Relaxed surfaces of LiAl2H7 (C2/c)

Miller indices refer to the conventional cell with roughly a = 16.0 Å, b = 4.3 Å, c = 4.9 Å, beta = 93.7°. A slab's termination, or an adsorbate's site, needn't be the most stable one. Unless it was free, the lattice is the bulk crystal's, which may come from another functional.

A (100) slab (16 Al, 56 H and 8 Li atoms), relaxed in r2SCAN:
80
Lattice="6.5066 0 0 0.7193 6.4667 0 0 0 29.9085" pbc="T T F"
Li 3.21 4.518 7.6
Li 2.929 1.003 7.696
H 4.773 5.77 7.701
H 2.006 6.197 7.686
H 1.777 2.433 7.78
H 4.215 3.018 7.776
H 4.853 1.129 8.959
H 6.331 3.189 8.971
H 2.094 4.378 9.097
H 2.744 0.115 9.361
Al 1.434 2.779 9.377
Al 4.711 2.79 9.367
Al 5.069 6.01 9.383
Al 1.826 6.07 9.382
H 6.698 5.597 9.519
H 0.786 1.215 9.777
H 4.509 4.453 9.798
H 3.068 2.43 9.853
H 4.17 0.062 11.003
H 5.212 2.421 10.981
H 1.122 3.305 10.993
H 2.212 5.638 10.999
H 1.82 1.282 12.041
H 3.275 3.298 12.049
H 6.178 0.075 12.09
H 5.451 4.512 12.064
Al 1.703 2.915 12.565
Al 4.886 2.994 12.568
Al 5.336 6.14 12.59
Al 1.988 6.233 12.583
H 4.396 1.362 13.039
H 6.536 2.608 13.05
H 3.647 5.837 13.021
H 1.505 4.597 13.056
H 2.123 2.51 14.129
H 4.528 3.448 14.134
H 0.939 0.216 14.154
H 5.729 5.743 14.159
Li 3.786 1.939 14.946
Li 0.546 1.946 14.95
Li 0.903 5.17 14.963
Li 4.143 5.162 14.958
H 5.467 1.366 15.75
H 3.031 0.426 15.754
H 6.668 3.661 15.774
H 2.567 4.599 15.78
H 1.042 1.272 16.888
H 3.184 2.511 16.852
H 4.66 4.5 16.859
H 6.8 5.746 16.869
Al 2.701 0.875 17.326
Al 5.86 0.968 17.319
Al 6.31 4.114 17.341
Al 2.987 4.193 17.344
H 4.299 0.567 17.818
H 5.745 2.596 17.844
H 1.415 3.81 17.86
H 2.87 5.826 17.868
H 6.307 0.58 18.905
H 2.478 1.471 18.909
H 3.568 3.804 18.916
H 5.985 4.688 18.927
H 6.687 2.655 20.11
H 1.621 4.678 20.055
H 3.904 5.893 20.131
H 4.498 1.512 20.39
H 1.226 0.527 20.548
Al 2.864 1.038 20.527
Al 6.128 1.099 20.526
Al 3.256 4.329 20.532
Al 6.486 4.319 20.542
H 2.596 2.731 20.811
H 4.865 3.92 20.937
H 6.343 5.979 20.949
H 0.475 4.091 22.133
H 2.912 4.676 22.128
H 2.684 0.912 22.223
H 6.424 1.339 22.208
Li 1.761 6.105 22.213
Li 1.479 2.591 22.309

A (110) slab (24 Al, 84 H and 12 Li atoms), relaxed in r2SCAN:
120
Lattice="4.8485 0 0 -0.5848 16.4317 0 0 0 26.6152" pbc="T T F"
H 3.062 13.405 6.621
H 3.22 4.903 7.156
H 3.43 7.549 7.258
H -0.295 9.74 7.272
H 3.09 15.991 7.395
H -0.04 1.742 7.479
H 2.078 9.524 7.671
Li 3.818 3.282 7.762
Al 2.874 14.411 7.814
H 2.526 1.773 7.86
Al 3.048 6.226 8.085
Al 3.491 9.15 8.346
Li 0.874 10.554 8.392
H 1.467 6.114 8.49
H 1.37 14.447 8.461
Al 3.789 0.92 8.559
H 0.458 12.271 8.591
H 0.592 3.994 8.673
Li 1.127 2.262 8.826
H 0.037 8.16 9.073
H 3.883 14.215 9.085
H 0.408 0.117 9.167
H 4.052 5.92 9.327
H 2.553 7.949 9.481
H 4.039 2.189 9.645
H 3.637 10.274 9.552
H 2.252 16.387 9.643
Al 0.528 13.431 9.7
Al 0.735 5.184 9.819
H 1.152 9.96 10.316
H 2.232 4.57 10.423
Al 1.1 8.303 10.383
H 2.005 12.902 10.377
Al 1.388 0.126 10.588
H 1.444 1.789 10.571
H 0.938 6.592 10.732
H 0.644 14.85 10.665
H 4.382 12.682 10.89
H 4.634 4.382 10.996
Li 4.389 10.531 11.168
Li 4.665 2.311 11.421
H 4.523 8.495 11.443
H 4.77 0.297 11.548
H 3.35 6.317 11.654
H 3.078 14.598 11.674
H 2.087 8.367 11.882
Al 2.894 12.894 11.858
H 2.343 0.145 12.038
Al 3.146 4.64 11.959
H 2.848 11.244 11.991
H 3.101 2.993 12.128
Al 3.534 7.719 12.64
H 1.454 13.198 12.727
H 1.709 4.945 12.799
Al 3.214 15.919 12.769
H 0.417 10.988 12.899
H 0.705 2.747 13.04
Li 1.977 10.007 13.157
H 4.159 4.822 13.328
H 0.105 7.026 13.287
H 3.88 13.042 13.252
H -0.201 15.238 13.363
Li 2.286 1.842 13.458
H 3.559 9.102 13.575
H 3.847 0.86 13.716
H 2.555 6.903 13.816
Al 0.465 12.362 13.846
H 2.225 15.082 13.888
Al 0.73 4.13 13.975
H 1.163 8.856 14.487
H 1.416 0.605 14.625
H 1.921 11.703 14.577
H 2.177 3.482 14.733
Al 1.118 7.208 14.656
Al 0.785 15.386 14.757
H 0.601 13.682 14.941
H 0.914 5.531 14.961
H 4.342 11.552 15.067
H 4.59 3.353 15.172
Li 4.447 9.537 15.194
Li 4.724 1.317 15.447
H 4.479 7.467 15.619
H 4.146 15.598 15.725
H 3.326 5.257 15.883
H 3.035 13.43 15.95
H 2.82 10.06 16.044
Al 2.876 11.722 16.027
Al 3.164 3.546 16.232
H 2.031 7.278 16.192
H 1.674 15.378 16.238
H 3.112 1.889 16.3
Al 3.529 6.665 16.796
Al 3.151 14.849 16.915
H 0.225 9.659 16.97
H 1.427 11.893 16.972
H 0.626 1.575 17.063
H 1.711 3.899 17.134
H 0.211 5.929 17.288
H 3.855 11.732 17.449
H 4.227 3.689 17.542
H -0.204 14.065 17.53
Li 3.137 9.586 17.789
H 3.671 7.854 17.942
H 3.221 16.009 18.024
H 2.797 5.734 18.126
Al 0.475 10.928 18.057
Li 3.39 1.295 18.223
H 2.309 13.833 18.154
Al 0.772 2.698 18.269
Al 1.215 5.622 18.531
H 1.738 10.076 18.755
Al 0.805 13.869 18.801
H 2.186 2.324 18.944
Li 0.446 8.566 18.853
H 4.303 10.106 19.136
H 0.589 12.289 19.22
H 4.559 2.108 19.343
H 0.834 4.3 19.357
H 1.044 6.946 19.459
H 0.617 14.875 19.995

A (111) slab (16 Al, 56 H and 8 Li atoms), relaxed in r2SCAN:
80
Lattice="6.5066 0 0 1.2289 8.1287 0 0 0 27.2513" pbc="T T F"
H 1.478 5.554 6.904
H 3.903 0.474 7.844
H 2.08 3.195 7.776
H 3.708 5.206 8.037
H 5.063 3.222 8.203
Al 1.999 4.8 8.216
H 5.771 6.372 8.386
Li 3.325 2.087 8.459
Al 5.238 4.82 8.657
H 1.495 1.055 8.754
Li 6.768 2.478 8.816
H 6.908 4.402 8.889
H 5.913 0.217 9.239
H 1.756 6.268 9.235
Al 5.457 7.893 9.294
Al 2.272 7.8 9.496
H 3.873 7.219 9.575
H 2.573 4.155 9.867
H 3.786 1.169 10.136
H 4.949 4.893 10.265
H 6.024 2.685 10.733
H 5.968 7 10.723
H 2.139 8.072 11.138
H 0.727 4.689 11.384
H 1.89 2.489 11.604
Al 2.328 4.109 11.551
Al 5.653 4.073 11.605
H 2.889 5.764 11.615
Li 3.496 1.563 11.942
H 3.998 3.546 11.853
Li 6.735 1.567 12.117
H 4.216 7.675 12.306
H 5.072 0.635 12.404
Al 5.891 7.145 12.417
H 5.322 5.509 12.506
Al 2.595 7.111 12.633
H 7.472 6.58 12.709
H 6.144 3.251 13.064
H 2.195 4.232 13.275
H 0.992 0.413 13.391
H 3.114 1.951 13.86
H 3.141 6.26 13.976
H 5.698 7.241 14.187
H 4.37 3.912 14.542
Al 2.74 3.382 14.618
H 6.52 4.984 14.746
H 5.541 1.729 14.847
Al 5.951 3.347 14.834
H 1.12 2.818 14.946
Li 3.878 0.796 15.134
Li 0.61 0.8 15.309
H 1.337 6.946 15.399
H 2.446 4.728 15.637
Al 6.189 6.42 15.646
H 3.445 8.004 15.647
Al 3.007 6.384 15.7
H 4.608 5.804 15.867
H 3.196 2.42 16.113
H 5.874 3.492 16.528
H 5.818 7.807 16.518
H 6.892 5.6 16.986
H 0.32 1.194 17.116
H 2.762 6.338 17.384
H 1.463 3.273 17.676
Al 3.064 2.692 17.755
H 4.7 2.146 18.012
Al 6.385 2.599 17.958
H 3.58 4.225 18.016
H 4.934 6.09 18.363
Li 5.073 8.014 18.435
H 2.611 1.309 18.497
Al 6.604 5.672 18.595
Li 0.781 0.277 18.792
H 6.071 4.121 18.865
Al 3.337 5.692 19.035
H 6.778 7.27 19.049
H 1.627 5.287 19.214
H 6.709 1.89 19.407
H 3.255 7.298 19.475
H 3.857 4.938 20.347

A (311) slab (16 Al, 56 H and 8 Li atoms), relaxed in r2SCAN:
80
Lattice="6.5066 0 0 -2.384 9.3939 0 0 0 25.2657" pbc="T T F"
H -1.876 9.095 6.996
H 1.004 7.004 7.082
H 5.009 2.536 7.756
H 4.359 4.988 7.769
H 4.439 0.168 7.94
Li 6.172 1.228 7.956
Al 1.64 7.987 8.15
H 1.379 2.312 8.232
H 3.279 7.436 8.175
Al -1.688 8.236 8.368
H -0.02 8.755 8.542
Li 3.014 1.292 8.59
H 0.112 4.323 8.725
Al 4.882 3.846 8.762
H -1.163 6.813 9.093
H 3.252 3.222 9.192
Al 1.603 3.685 9.168
H 2.153 5.282 9.488
H -2.271 9.316 9.46
H 1.481 7.598 9.793
H 5.444 2.632 10.063
H 4.674 4.829 10.245
H 2.393 1.021 10.435
H 1.331 3.258 10.724
H 0.288 5.729 10.829
Al -1.305 6.337 10.768
H 3.525 6.9 10.802
Al 1.907 6.277 10.914
H 4.771 0.501 11.185
H -0.91 7.886 11.272
Li 0.738 8.871 11.255
Li 3.988 8.91 11.288
Al 2.029 2.019 11.717
Al 5.21 2.053 11.652
H 3.616 2.663 11.695
H 0.372 1.428 11.759
H 2.431 5.03 11.925
H 1.522 7.385 12.101
H -0.695 3.575 12.239
H 4.994 5.892 12.468
H 2.516 0.741 12.798
H 1.698 3.058 13.027
H 3.604 8.642 13.164
H 5.079 1.602 13.341
Al -1.026 4.613 13.549
H 0.631 5.205 13.507
H 3.893 3.969 13.57
Al 2.3 4.58 13.613
Li 1.137 7.117 13.977
Li 4.387 7.155 14.011
H -0.471 8.141 13.993
H 2.739 6.132 14.081
Al 5.603 0.356 14.352
H 0.715 0.904 14.437
Al 2.308 0.295 14.498
H -0.328 3.375 14.542
H 1.601 9.126 14.464
H -1.39 5.612 14.83
H 2.835 1.803 15.02
H 2.066 4 15.202
H 3.644 8.429 15.472
H 5.357 1.35 15.778
H 0.89 6.71 15.806
Al -0.6 2.947 16.097
H 4.257 3.41 16.074
H -0.218 9.213 16.172
H 0.891 2.309 16.541
Al 2.628 2.786 16.504
Li 4.495 5.341 16.676
H -1.361 7.272 16.723
Al 0.307 7.791 16.898
H -0.376 4.32 17.033
Al 3.486 8.04 17.116
H 1.847 8.59 17.09
Li 1.337 5.405 17.31
H 3.07 6.465 17.326
H 3.151 1.645 17.497
H 2.5 4.097 17.509
H 4.122 9.022 18.183
H 0.495 6.931 18.27
